Relaxed structures: Fm-3m NaCl(100) on I-42d ZnSnP2(100)

4 cells of NaCl(100) on 1 of ZnSnP2(100), with [001] along [010]; the film is strained by +1.6% and +1.4% in the plane and −0.4% along its normal. The learned potential PET-MAD placed the film on the substrate, for up to three pairs of terminations. DFT then relaxed up to 6 Å on each side of the interface, with the rest of the substrate held and the rest of the film rigid, and the same atoms of each slab alone.

The interface (28 Cl, 28 Na, 32 P, 16 Sn and 16 Zn atoms), relaxed in r2SCAN+rVV10:
120
Lattice="5.6306 0 0 0 11.2849 0 0 0 56" pbc="T T F"
P 1.908 7.796 7.09
P 3.415 9.414 7.061
Sn 2.365 0.152 8.475
Sn 5.529 8.641 8.513
Zn 2.511 6.189 8.687
Zn 0.534 2.205 8.954
P 1.469 4.253 9.705
P 4.263 1.264 9.89
P 4.208 7.052 9.981
P 1.33 9.898 10.181
Sn 2.878 2.81 11.318
Zn 2.808 8.47 11.339
Sn 0.032 5.601 11.36
Zn 5.595 11.284 11.407
P 4.223 9.874 12.642
P 1.285 1.411 12.765
P 1.531 7.053 12.765
P 4.223 4.232 12.889
Sn 2.815 0 14.173
Zn 0 2.821 14.173
Zn 2.815 5.642 14.173
Sn 0 8.464 14.173
P 1.408 4.232 15.458
P 4.346 1.411 15.581
P 4.1 7.053 15.581
P 1.408 9.874 15.704
Zn 0 0 16.988
Sn 2.815 2.821 16.988
Sn 0 5.642 16.988
Zn 2.815 8.464 16.988
P 4.223 9.874 18.273
P 1.285 1.411 18.396
P 1.531 7.053 18.396
P 4.223 4.232 18.519
Sn 2.815 0 19.804
Zn 0 2.821 19.804
Zn 2.815 5.642 19.804
Sn 0 8.464 19.804
P 1.408 4.232 21.088
P 4.346 1.411 21.211
P 4.1 7.053 21.211
P 1.408 9.874 21.334
Zn 0 0 22.619
Sn 2.815 2.821 22.619
Sn 0 5.642 22.619
Zn 2.815 8.464 22.619
P 4.223 9.874 23.904
P 1.264 1.393 24.028
P 1.499 7.115 24.048
P 4.256 4.22 24.128
Zn 2.876 5.677 25.337
Sn 2.767 11.221 25.428
Zn 0.017 2.826 25.457
Sn 5.541 8.482 25.507
P 1.499 4.291 26.564
P 4.234 1.402 26.78
P 4.163 6.913 26.915
P 1.358 9.879 27.114
Zn 2.285 7.838 27.912
Zn 0.312 0.523 28.041
Sn 2.922 3.01 28.205
Sn 0.439 5.806 28.287
P 0.914 2.149 29.583
P 5.021 3.789 29.623
Cl 4.281 7.223 32.132
Cl 1.45 9.993 32.161
Cl 4.22 1.496 32.344
Cl 1.525 4.462 32.349
Na 1.464 7.212 32.339
Na 4.266 10.019 32.345
Na 1.438 1.566 32.385
Na 4.303 4.37 32.393
Na 4.276 7.201 35.025
Na 1.456 10.029 35.027
Cl 1.445 1.554 35.102
Na 4.262 1.555 35.081
Na 1.476 4.392 35.085
Cl 4.292 4.394 35.104
Cl 1.461 7.226 35.072
Cl 4.271 10.003 35.072
Na 1.459 1.563 37.847
Cl 4.274 1.563 37.847
Cl 1.459 4.384 37.847
Na 4.274 4.384 37.847
Na 1.459 7.205 37.847
Cl 4.274 7.205 37.847
Cl 1.459 10.027 37.847
Na 4.274 10.027 37.847
Cl 1.459 1.563 40.612
Na 4.274 1.563 40.612
Na 1.459 4.384 40.612
Cl 4.274 4.384 40.612
Cl 1.459 7.205 40.612
Na 4.274 7.205 40.612
Na 1.459 10.027 40.612
Cl 4.274 10.027 40.612
Na 1.459 1.563 43.377
Cl 4.274 1.563 43.377
Cl 1.459 4.384 43.377
Na 4.274 4.384 43.377
Na 1.459 7.205 43.377
Cl 4.274 7.205 43.377
Cl 1.459 10.027 43.377
Na 4.274 10.027 43.377
Cl 1.461 1.563 46.13
Cl 4.277 4.384 46.13
Cl 1.461 7.205 46.13
Cl 4.277 10.027 46.13
Na 4.287 1.57 46.161
Na 1.472 4.391 46.161
Na 4.287 7.213 46.161
Na 1.472 10.034 46.161
Na 1.464 1.565 48.855
Na 4.279 4.386 48.855
Na 1.464 7.207 48.855
Na 4.279 10.029 48.855
Cl 4.279 1.563 48.958
Cl 1.463 4.384 48.958
Cl 4.279 7.205 48.958
Cl 1.463 10.027 48.958

The strained slab of Fm-3m NaCl(100) alone (28 Cl and 28 Na atoms), relaxed in r2SCAN+rVV10:
56
Lattice="5.6306 0 0 0 11.2849 0 0 0 30.24" pbc="T T F"
Cl 4.274 1.569 6.776
Cl 1.462 4.399 6.781
Cl 4.278 7.224 6.782
Cl 1.459 10.038 6.781
Na 1.462 1.575 6.882
Na 4.279 4.395 6.882
Na 1.464 7.226 6.884
Na 4.275 10.043 6.881
Cl 1.46 1.576 9.601
Na 4.277 1.579 9.562
Na 1.46 4.397 9.565
Cl 4.278 4.39 9.601
Cl 1.464 7.214 9.602
Na 4.28 7.219 9.566
Na 1.459 10.038 9.562
Cl 4.273 10.038 9.6
Na 1.457 1.566 12.354
Cl 4.272 1.566 12.354
Cl 1.457 4.387 12.354
Na 4.272 4.387 12.354
Na 1.457 7.208 12.354
Cl 4.272 7.208 12.354
Cl 1.457 10.03 12.354
Na 4.272 10.03 12.354
Cl 1.457 1.566 15.119
Na 4.272 1.566 15.119
Na 1.457 4.387 15.119
Cl 4.272 4.387 15.119
Cl 1.457 7.208 15.119
Na 4.272 7.208 15.119
Na 1.457 10.03 15.119
Cl 4.272 10.03 15.119
Na 1.457 1.566 17.884
Cl 4.272 1.566 17.884
Cl 1.457 4.387 17.884
Na 4.272 4.387 17.884
Na 1.457 7.208 17.884
Cl 4.272 7.208 17.884
Cl 1.457 10.03 17.884
Na 4.272 10.03 17.884
Cl 1.459 1.566 20.637
Cl 4.275 4.387 20.637
Cl 1.459 7.208 20.637
Cl 4.275 10.03 20.637
Na 4.286 1.573 20.667
Na 1.47 4.394 20.667
Na 4.286 7.216 20.667
Na 1.47 10.037 20.667
Na 1.462 1.568 23.362
Na 4.278 4.389 23.362
Na 1.462 7.211 23.362
Na 4.278 10.032 23.362
Cl 4.277 1.566 23.464
Cl 1.461 4.387 23.464
Cl 4.277 7.208 23.464
Cl 1.461 10.03 23.464
